Relaxed surfaces of MnTi2O6 (C2/m)

Miller indices refer to the conventional cell with roughly a = 10.1 Å, b = 3.8 Å, c = 11.3 Å, beta = 112.0°. A slab's termination, or an adsorbate's site, needn't be the most stable one. Unless it was free, the lattice is the bulk crystal's, which may come from another functional.

A (20-3) slab (12 Mn, 72 O and 24 Ti atoms), relaxed in r2SCAN+U with the first 36 atoms held:
108
Lattice="7.5167 0 0 -1.8792 15.1789 0 0 0 24.0158" pbc="T T F"
O 1.875 2.242 6.096
O 5.635 2.242 6.095
O 5.634 12.178 6.15
O -0.003 7.131 6.167
O 3.755 7.131 6.166
O 1.875 12.178 6.15
O -0.003 4.343 6.847
O 3.755 4.343 6.846
O 1.876 9.12 6.819
O 5.634 9.12 6.818
O -0.004 14.291 6.766
O 3.755 14.291 6.766
Ti 1.876 3.828 7.047
Ti 5.634 3.828 7.047
Mn -0.004 8.715 6.964
Mn 3.755 8.715 6.964
Ti 1.875 13.787 7.02
Ti 5.633 13.787 7.02
O -0.004 0.589 7.44
O 3.755 0.59 7.438
Ti 1.876 1.017 7.446
Ti 5.635 1.017 7.446
O -0.003 10.561 7.478
O 3.755 10.561 7.478
Ti 1.876 10.98 7.537
Ti 5.634 10.981 7.536
O 1.876 5.733 7.616
O 5.634 5.733 7.616
Mn -0.004 6.094 7.636
Mn 3.754 6.094 7.637
O 1.877 2.75 8.489
O 5.633 2.75 8.489
O -0.004 7.787 8.452
O 3.755 7.787 8.451
O 1.876 12.815 8.528
O 5.633 12.814 8.527
O 1.876 0.466 9.526
O 5.633 0.466 9.526
O -0.004 5.633 9.578
O 3.755 5.633 9.578
O 1.875 10.609 9.586
O 5.634 10.608 9.586
Ti 1.876 2.214 10.439
Ti 5.634 2.214 10.438
Mn 1.875 12.292 10.367
Mn 5.634 12.292 10.367
O -0.004 12.644 10.442
O 3.754 12.644 10.441
O -0.004 2.624 10.485
O 3.755 2.624 10.486
Ti -0.004 7.386 10.499
Ti 3.755 7.386 10.499
O 1.876 7.834 10.511
O 5.634 7.834 10.512
O 1.875 4.116 11.031
O 5.634 4.116 11.031
O 1.875 14.084 11.004
O 5.633 14.084 11.003
Ti -0.004 14.532 11.016
Ti 3.754 14.533 11.016
Ti -0.004 4.526 11.077
Ti 3.754 4.526 11.077
O -0.004 9.275 11.074
O 3.755 9.275 11.073
Mn 1.876 9.626 11.148
Mn 5.634 9.627 11.148
O 1.875 1.107 11.938
O 5.634 1.106 11.937
O 1.876 11.31 11.929
O 5.633 11.31 11.929
O -0.003 6.273 11.989
O 3.754 6.274 11.989
O -0.004 3.99 13.027
O 3.754 3.99 13.027
O 1.877 9.104 12.987
O 5.633 9.104 12.987
O -0.005 14.132 13.064
O 3.755 14.132 13.065
Mn 1.875 0.646 13.88
Mn 5.634 0.646 13.88
O -0.004 1.007 13.9
O 3.754 1.007 13.9
Ti 1.875 10.939 13.978
Ti 5.634 10.939 13.978
O -0.004 11.358 14.036
O 3.755 11.358 14.038
Ti -0.004 5.723 14.07
Ti 3.755 5.723 14.07
O 1.875 6.15 14.077
O 5.634 6.15 14.076
Ti -0.005 2.913 14.469
Ti 3.754 2.912 14.468
Ti 1.875 8.132 14.495
Ti 5.634 8.132 14.495
Mn -0.004 13.204 14.551
Mn 3.755 13.204 14.551
O 1.875 2.397 14.669
O 5.633 2.398 14.669
O -0.004 7.628 14.749
O 1.875 12.799 14.697
O 5.634 12.799 14.698
O 3.754 7.628 14.75
O -0.004 14.788 15.349
O 3.754 14.788 15.349
O -0.004 4.498 15.42
O 3.754 4.498 15.421
O 1.874 9.741 15.365
O 5.634 9.742 15.365
